Relaxed surfaces of TiWC2 (R-3m)

Miller indices refer to the conventional cell with roughly a = 3.1 Å, c = 15.0 Å. A slab's termination, or an adsorbate's site, needn't be the most stable one. Unless it was free, the lattice is the bulk crystal's, which may come from another functional.

A (10-14) slab (8 C, 4 Ti and 4 W atoms), relaxed in r2SCAN:
16
Lattice="3.0589 0 0 0 6.146 0 0 0 21.2507" pbc="T T F"
C 0 0.029 7.33
C 0 3.047 7.322
Ti 1.529 4.611 7.457
W 1.529 1.525 7.552
C 1.529 1.515 9.513
C 1.529 4.611 9.489
W 0 3.105 9.596
Ti 0 6.088 9.613
Ti 1.529 1.58 11.638
C 0 0.007 11.738
W 1.529 4.563 11.655
C 0 3.058 11.762
W 0 6.143 13.698
Ti 0 3.058 13.793
C 1.529 1.493 13.92
C 1.529 4.621 13.929

A (10-14) slab with F added as an adsorbate (16 C, 1 F, 8 Ti and 8 W atoms), relaxed in r2SCAN with the first 16 atoms held:
33
Lattice="6.1178 0 0 0 6.146 0 0 0 21.2507" pbc="T T F"
C 0 0.029 6.08
C 3.059 0.029 6.08
C 0 3.047 6.072
C 3.059 3.047 6.072
Ti 1.529 4.611 6.207
Ti 4.588 4.611 6.207
W 1.529 1.525 6.302
W 4.588 1.525 6.302
C 1.529 4.611 8.239
C 4.588 4.611 8.239
C 1.529 1.515 8.263
C 4.588 1.515 8.263
W 0 3.105 8.346
W 3.059 3.105 8.346
Ti 0 6.088 8.363
Ti 3.059 6.088 8.363
Ti 1.494 1.6 10.403
Ti 4.625 1.601 10.402
W 1.425 4.521 10.402
W 4.694 4.522 10.401
C 0 0.019 10.486
C 3.059 3.081 10.5
C 3.059 6.12 10.488
C 0 3.004 10.55
W 3.06 6.142 12.418
Ti 3.059 3.06 12.523
W 0.001 6.113 12.454
C 1.533 4.61 12.647
C 4.586 4.61 12.647
C 1.544 1.461 12.653
C 4.574 1.462 12.652
Ti 0 3.02 12.907
F 6.117 3.022 14.694

A (10-14) slab with F added as an adsorbate (16 C, 1 F, 8 Ti and 8 W atoms), relaxed in r2SCAN with the first 16 atoms held:
33
Lattice="6.1178 0 0 0 6.146 0 0 0 21.2507" pbc="T T F"
C 0 0.029 6.08
C 3.059 0.029 6.08
C 0 3.047 6.072
C 3.059 3.047 6.072
Ti 1.529 4.611 6.207
Ti 4.588 4.611 6.207
W 1.529 1.525 6.302
W 4.588 1.525 6.302
C 1.529 4.611 8.239
C 4.588 4.611 8.239
C 1.529 1.515 8.263
C 4.588 1.515 8.263
W 0 3.105 8.346
W 3.059 3.105 8.346
Ti 0 6.088 8.363
Ti 3.059 6.088 8.363
Ti 1.495 1.528 10.406
Ti 4.623 1.528 10.406
W 1.416 4.582 10.408
W 4.702 4.582 10.408
C 0 0.034 10.489
C 0 3.002 10.513
C 3.059 3.08 10.473
C 3.059 6.115 10.492
W 3.059 6.143 12.442
Ti 3.059 3.057 12.478
C 1.552 1.493 12.62
C 4.566 1.493 12.62
Ti 0 3.021 12.553
C 1.534 4.592 12.635
C 4.583 4.592 12.635
W 0 6.099 12.644
F 0 0.014 14.563

A (10-14) slab (16 C, 8 Ti and 8 W atoms), relaxed in r2SCAN with the first 16 atoms held:
32
Lattice="6.1178 0 0 0 6.146 0 0 0 21.2507" pbc="T T F"
C 0 0.029 6.08
C 3.059 0.029 6.08
C 0 3.047 6.072
C 3.059 3.047 6.072
Ti 1.529 4.611 6.207
Ti 4.588 4.611 6.207
W 1.529 1.525 6.302
W 4.588 1.525 6.302
C 1.529 4.611 8.239
C 4.588 4.611 8.239
C 1.529 1.515 8.263
C 4.588 1.515 8.263
W 0 3.105 8.346
W 3.059 3.105 8.346
Ti 0 6.088 8.363
Ti 3.059 6.088 8.363
Ti 1.516 1.576 10.389
Ti 4.603 1.578 10.388
W 1.438 4.558 10.404
W 4.681 4.559 10.403
C 0 0.036 10.483
C 0 3.011 10.521
C 3.059 3.088 10.499
C 3.059 6.121 10.489
W 3.06 6.135 12.435
Ti 3.059 3.062 12.521
W 0.001 6.142 12.452
Ti 0 3.039 12.559
C 1.533 1.488 12.668
C 4.586 1.489 12.667
C 1.528 4.616 12.675
C 4.591 4.615 12.674
